Relaxed point defects in BaZn2As2 (Pnma)

Each is one defect in a periodic cell, named by the atoms that it adds and removes. Nearby atoms may have rearranged, and its site needn't be the most stable one. Unless it was free, the lattice is the bulk crystal's, which may come from another functional.

Zn in place of one As atom (As23Ba12Zn25, charge +1), relaxed in r2SCAN+rVV10:
60
Lattice="-9.9523 0 0 0 0 -10.8323 0 -12.6834 0" pbc="T T T"
As -6.467 -7.383 -10.381
As -6.473 -3.183 -10.411
Zn -9.004 -11.649 -10.282
As -6.502 -11.616 -10.346
Zn -8.984 -7.405 -10.295
Zn -8.979 -3.187 -10.301
Zn -5.464 -1.065 -9.609
Zn -5.466 -9.5 -9.545
Zn -5.459 -5.273 -9.546
As -9.738 -9.541 -9.077
As -9.729 -5.3 -9.1
As -9.747 -1.081 -9.088
Ba -2.506 -7.399 -8.956
Ba -2.525 -3.17 -8.979
Ba -2.586 -11.649 -8.943
Ba -7.496 -11.637 -7.307
Ba -7.556 -7.387 -7.315
Ba -7.527 -3.171 -7.317
As -4.736 -1.116 -7.258
As -4.724 -9.506 -7.16
As -4.72 -5.306 -7.138
Zn -0.539 -9.552 -6.689
Zn -0.474 -5.271 -6.693
Zn -0.497 -1.014 -6.683
Zn -3.955 -7.406 -5.952
Zn -3.98 -3.17 -5.97
Zn -4.168 -11.702 -5.893
As -1.447 -3.154 -5.858
As -1.58 -11.632 -5.806
As -1.425 -7.408 -5.837
As -8.419 -9.562 -4.951
Zn -5.941 -9.425 -4.989
As -8.451 -5.286 -4.972
Zn -5.874 -1.057 -5.005
As -8.4 -1.032 -4.962
Zn -5.956 -5.276 -4.911
Zn -9.492 -11.652 -4.128
Zn -9.435 -7.419 -4.117
Zn -9.451 -3.165 -4.133
Zn -5.309 -11.633 -3.664
As -5.167 -7.415 -3.68
As -5.185 -3.13 -3.704
Ba -2.436 -9.494 -3.493
Ba -2.425 -5.279 -3.539
Ba -2.419 -1.084 -3.517
Ba -7.427 -5.287 -1.884
Ba -7.467 -9.486 -1.813
Ba -7.458 -1.066 -1.842
As -0.25 -11.605 -1.729
As -0.257 -7.383 -1.725
As -0.244 -3.134 -1.732
Zn -4.69 -11.58 -1.312
Zn -4.492 -7.413 -1.259
Zn -4.49 -3.164 -1.289
Zn -1.007 -9.53 -0.506
Zn -0.989 -5.262 -0.531
As -3.531 -1.03 -0.478
Zn -1.017 -1.021 -0.523
As -3.515 -9.523 -0.414
As -3.505 -5.284 -0.443

Zn in place of one As atom (As23Ba12Zn25, charge +3), loosely relaxed in r2SCAN+rVV10:
60
Lattice="-9.9523 0 0 0 0 -10.8323 0 -12.6834 0" pbc="T T T"
As -6.479 -11.617 -10.397
As -6.453 -7.382 -10.365
As -6.446 -3.175 -10.371
Zn -8.981 -11.632 -10.291
Zn -8.982 -7.399 -10.29
Zn -8.972 -3.2 -10.292
Zn -5.467 -9.51 -9.573
Zn -5.471 -1.04 -9.6
Zn -5.439 -5.281 -9.531
As -9.752 -9.531 -9.098
As -9.737 -5.297 -9.111
As -9.734 -1.07 -9.097
Ba -2.493 -11.639 -8.983
Ba -2.51 -7.395 -8.967
Ba -2.509 -3.187 -8.961
Ba -7.513 -11.628 -7.292
Ba -7.563 -7.388 -7.314
Ba -7.55 -3.181 -7.307
As -4.753 -1.075 -7.172
As -4.751 -9.509 -7.136
As -4.722 -5.295 -7.127
Zn -0.538 -9.543 -6.708
Zn -0.434 -5.281 -6.695
Zn -0.51 -1.031 -6.708
Zn -4.039 -11.645 -6.051
Zn -3.942 -7.393 -5.962
Zn -3.958 -3.184 -5.961
As -1.417 -7.402 -5.864
As -1.422 -3.167 -5.868
As -1.553 -11.636 -5.815
As -8.442 -9.548 -4.952
Zn -5.969 -9.382 -4.954
As -8.441 -5.288 -4.954
Zn -5.958 -1.15 -4.95
As -8.437 -1.038 -4.952
Zn -5.955 -5.289 -4.908
Zn -9.48 -11.643 -4.117
Zn -9.459 -7.393 -4.117
Zn -9.449 -3.19 -4.121
Zn -5.278 -11.642 -3.736
As -5.156 -7.413 -3.687
As -5.164 -3.154 -3.699
Ba -2.416 -5.295 -3.552
Ba -2.384 -9.464 -3.522
Ba -2.36 -1.106 -3.541
Ba -7.423 -5.3 -1.87
Ba -7.493 -9.418 -1.838
Ba -7.465 -1.108 -1.84
As -0.235 -11.612 -1.726
As -0.247 -7.387 -1.717
As -0.227 -3.159 -1.722
Zn -4.504 -7.395 -1.274
Zn -4.498 -3.182 -1.28
Zn -4.557 -11.613 -1.236
As -3.52 -9.52 -0.463
Zn -1.003 -9.522 -0.534
Zn -0.989 -5.272 -0.535
As -3.51 -1.05 -0.492
Zn -0.981 -1.045 -0.538
As -3.506 -5.29 -0.449

Zn in place of one As atom (As23Ba12Zn25, charge -1), loosely relaxed in r2SCAN+rVV10:
60
Lattice="-9.9523 0 0 0 0 -10.8323 0 -12.6834 0" pbc="T T T"
As -6.48 -11.62 -10.365
As -6.485 -7.367 -10.433
As -6.48 -3.184 -10.429
Zn -8.975 -11.628 -10.287
Zn -8.988 -7.42 -10.313
Zn -8.982 -3.176 -10.3
Zn -5.461 -9.473 -9.596
Zn -5.463 -5.278 -9.555
Zn -5.457 -1.081 -9.603
As -9.742 -9.532 -9.073
As -9.713 -5.305 -9.096
As -9.726 -1.064 -9.071
Ba -2.533 -7.446 -8.951
Ba -2.593 -11.632 -8.94
Ba -2.527 -3.189 -8.949
Ba -7.434 -11.613 -7.287
Ba -7.475 -7.427 -7.312
Ba -7.476 -3.143 -7.301
As -4.722 -1.098 -7.261
As -4.741 -9.491 -7.238
As -4.74 -5.278 -7.159
Zn -0.498 -9.539 -6.653
Zn -0.486 -5.284 -6.688
Zn -0.48 -1.016 -6.652
Zn -4.033 -7.412 -5.97
Zn -4 -3.147 -5.964
Zn -4.182 -11.658 -5.913
As -1.505 -7.405 -5.854
As -1.588 -11.634 -5.807
As -1.465 -3.155 -5.841
As -8.424 -9.528 -4.985
As -8.46 -5.285 -5.005
As -8.356 -1.012 -4.965
Zn -5.937 -5.286 -4.878
Zn -5.752 -1.019 -4.871
Zn -5.828 -9.554 -4.848
Zn -9.465 -7.419 -4.163
Zn -9.425 -3.137 -4.157
Zn -9.468 -11.624 -4.145
Zn -5.247 -11.606 -3.667
As -5.22 -7.355 -3.69
As -5.194 -3.207 -3.689
Ba -2.525 -9.501 -3.516
Ba -2.464 -5.298 -3.534
Ba -2.488 -1.055 -3.5
Ba -7.393 -9.49 -1.887
Ba -7.421 -5.284 -1.92
Ba -7.39 -1.038 -1.867
As -0.247 -7.394 -1.757
As -0.231 -11.612 -1.738
As -0.237 -3.145 -1.748
Zn -4.631 -11.656 -1.333
Zn -4.482 -7.414 -1.289
Zn -4.471 -3.197 -1.285
Zn -0.987 -9.522 -0.536
Zn -0.972 -5.284 -0.537
Zn -0.981 -1.034 -0.518
As -3.498 -9.537 -0.442
As -3.485 -5.31 -0.42
As -3.487 -1.084 -0.431

Zn in place of one As atom (As23Ba12Zn25, charge -3), loosely relaxed in r2SCAN+rVV10:
60
Lattice="-9.9523 0 0 0 0 -10.8323 0 -12.6834 0" pbc="T T T"
As -6.467 -7.374 -10.451
As -6.462 -11.615 -10.357
As -6.472 -3.173 -10.439
Zn -8.961 -11.622 -10.282
Zn -8.974 -7.405 -10.337
Zn -8.976 -3.17 -10.334
Zn -5.454 -9.48 -9.574
Zn -5.468 -5.277 -9.571
Zn -5.449 -1.067 -9.571
As -9.71 -9.499 -9.096
As -9.702 -5.294 -9.096
As -9.719 -1.078 -9.099
Ba -2.585 -11.627 -8.907
Ba -2.533 -7.418 -8.929
Ba -2.537 -3.192 -8.931
Ba -7.47 -7.433 -7.314
Ba -7.479 -3.145 -7.311
Ba -7.454 -11.612 -7.224
As -4.75 -9.497 -7.204
As -4.758 -5.272 -7.175
As -4.742 -1.052 -7.206
Zn -0.481 -9.495 -6.678
Zn -0.503 -5.286 -6.683
Zn -0.476 -1.054 -6.675
Zn -4.064 -7.418 -5.957
Zn -4.063 -3.136 -5.959
As -1.465 -11.622 -5.897
As -1.537 -3.169 -5.854
Zn -4.079 -11.636 -5.778
As -1.546 -7.395 -5.847
As -8.453 -9.476 -5.003
As -8.456 -5.275 -5.014
As -8.442 -1.08 -4.999
Zn -5.917 -5.316 -4.869
Zn -5.879 -9.656 -4.81
Zn -5.853 -0.972 -4.806
Zn -9.472 -11.623 -4.197
Zn -9.483 -7.392 -4.18
Zn -9.482 -3.156 -4.175
As -5.235 -7.404 -3.678
As -5.228 -3.225 -3.678
Zn -5.217 -11.649 -3.623
Ba -2.555 -9.559 -3.524
Ba -2.486 -5.28 -3.534
Ba -2.55 -1.001 -3.525
Ba -7.373 -9.549 -1.913
Ba -7.412 -5.272 -1.934
Ba -7.372 -0.973 -1.909
As -0.22 -11.629 -1.752
As -0.243 -7.406 -1.773
As -0.236 -3.182 -1.767
Zn -4.479 -11.631 -1.374
Zn -4.455 -7.409 -1.29
Zn -4.462 -3.185 -1.288
Zn -0.969 -9.526 -0.545
Zn -0.961 -5.299 -0.545
Zn -0.975 -1.059 -0.543
As -3.461 -9.499 -0.388
As -3.467 -5.295 -0.415
As -3.469 -1.09 -0.399

Zn in place of one As atom (As23Ba12Zn25, charge +2, atomic moments summing to 0.5 μB), relaxed in r2SCAN+rVV10:
60
Lattice="-9.9523 0 0 0 0 -10.8323 0 -12.6834 0" pbc="T T T"
As -6.497 -11.615 -10.374
As -6.461 -7.383 -10.375
As -6.46 -3.176 -10.391
Zn -9 -11.642 -10.289
Zn -8.984 -7.4 -10.29
Zn -8.976 -3.189 -10.294
Zn -5.468 -9.505 -9.557
Zn -5.47 -1.049 -9.603
Zn -5.456 -5.276 -9.538
As -9.751 -9.538 -9.089
As -9.737 -5.296 -9.105
As -9.749 -1.073 -9.091
Ba -2.552 -11.646 -8.961
Ba -2.514 -7.394 -8.965
Ba -2.522 -3.179 -8.97
Ba -7.506 -11.633 -7.304
Ba -7.567 -7.382 -7.313
Ba -7.544 -3.182 -7.31
As -4.75 -1.093 -7.209
As -4.743 -9.503 -7.147
As -4.727 -5.303 -7.132
Zn -0.538 -9.547 -6.699
Zn -0.464 -5.274 -6.694
Zn -0.515 -1.02 -6.696
Zn -4.118 -11.666 -5.958
Zn -3.954 -7.398 -5.953
Zn -3.977 -3.182 -5.963
As -1.426 -7.406 -5.853
As -1.442 -3.16 -5.864
As -1.573 -11.63 -5.808
Zn -5.96 -9.398 -4.968
As -8.453 -5.287 -4.961
Zn -5.916 -1.105 -4.972
As -8.421 -1.033 -4.957
As -8.435 -9.552 -4.946
Zn -5.96 -5.283 -4.907
Zn -9.494 -11.647 -4.125
Zn -9.461 -7.404 -4.115
Zn -9.457 -3.176 -4.128
Zn -5.286 -11.637 -3.695
As -5.166 -7.413 -3.679
As -5.177 -3.144 -3.696
Ba -2.41 -9.466 -3.503
Ba -2.427 -5.286 -3.541
Ba -2.386 -1.111 -3.521
Ba -7.428 -5.289 -1.874
Ba -7.486 -9.458 -1.819
Ba -7.47 -1.089 -1.838
As -0.248 -11.607 -1.731
As -0.257 -7.385 -1.716
As -0.238 -3.146 -1.724
Zn -4.628 -11.604 -1.27
Zn -4.493 -7.406 -1.265
Zn -4.491 -3.171 -1.282
Zn -1.011 -9.529 -0.52
Zn -0.994 -5.266 -0.529
As -3.523 -1.037 -0.482
Zn -0.999 -1.027 -0.531
As -3.523 -9.529 -0.444
As -3.51 -5.287 -0.443

Zn in place of one As atom (As23Ba12Zn25, charge -2, atomic moments summing to 0.4 μB), loosely relaxed in r2SCAN+rVV10:
60
Lattice="-9.9523 0 0 0 0 -10.8323 0 -12.6834 0" pbc="T T T"
As -6.471 -11.617 -10.356
As -6.479 -7.37 -10.439
As -6.477 -3.182 -10.437
Zn -8.97 -11.629 -10.282
Zn -8.981 -7.417 -10.324
Zn -8.978 -3.174 -10.32
Zn -5.458 -9.476 -9.588
Zn -5.464 -5.278 -9.561
Zn -5.455 -1.077 -9.592
As -9.723 -9.52 -9.082
As -9.704 -5.3 -9.096
As -9.719 -1.074 -9.084
Ba -2.582 -11.647 -8.918
Ba -2.522 -7.432 -8.936
Ba -2.522 -3.178 -8.935
Ba -7.443 -11.624 -7.259
Ba -7.479 -7.434 -7.31
Ba -7.479 -3.133 -7.308
As -4.744 -9.496 -7.228
As -4.754 -5.28 -7.163
As -4.734 -1.078 -7.239
Zn -0.481 -9.518 -6.66
Zn -0.487 -5.282 -6.685
Zn -0.483 -1.036 -6.661
Zn -4.051 -7.421 -5.962
Zn -4.037 -3.139 -5.958
Zn -4.139 -11.645 -5.851
As -1.533 -11.625 -5.856
As -1.526 -7.397 -5.852
As -1.511 -3.164 -5.848
As -8.435 -9.505 -4.992
As -8.46 -5.282 -5.003
As -8.417 -1.054 -4.992
Zn -5.93 -5.296 -4.869
Zn -5.842 -9.613 -4.836
Zn -5.816 -0.986 -4.847
Zn -9.474 -11.626 -4.175
Zn -9.477 -7.412 -4.171
Zn -9.468 -3.147 -4.168
As -5.229 -7.379 -3.684
As -5.215 -3.207 -3.684
Zn -5.225 -11.633 -3.64
Ba -2.538 -9.545 -3.523
Ba -2.467 -5.286 -3.541
Ba -2.52 -1.01 -3.511
Ba -7.374 -9.532 -1.908
Ba -7.42 -5.265 -1.925
Ba -7.374 -1.007 -1.903
As -0.24 -7.392 -1.761
As -0.238 -3.159 -1.757
As -0.22 -11.615 -1.742
Zn -4.549 -11.64 -1.349
Zn -4.476 -7.412 -1.287
Zn -4.467 -3.189 -1.286
Zn -0.974 -9.516 -0.538
Zn -0.966 -5.285 -0.54
Zn -0.974 -1.045 -0.529
As -3.474 -9.512 -0.409
As -3.477 -5.303 -0.418
As -3.474 -1.087 -0.407
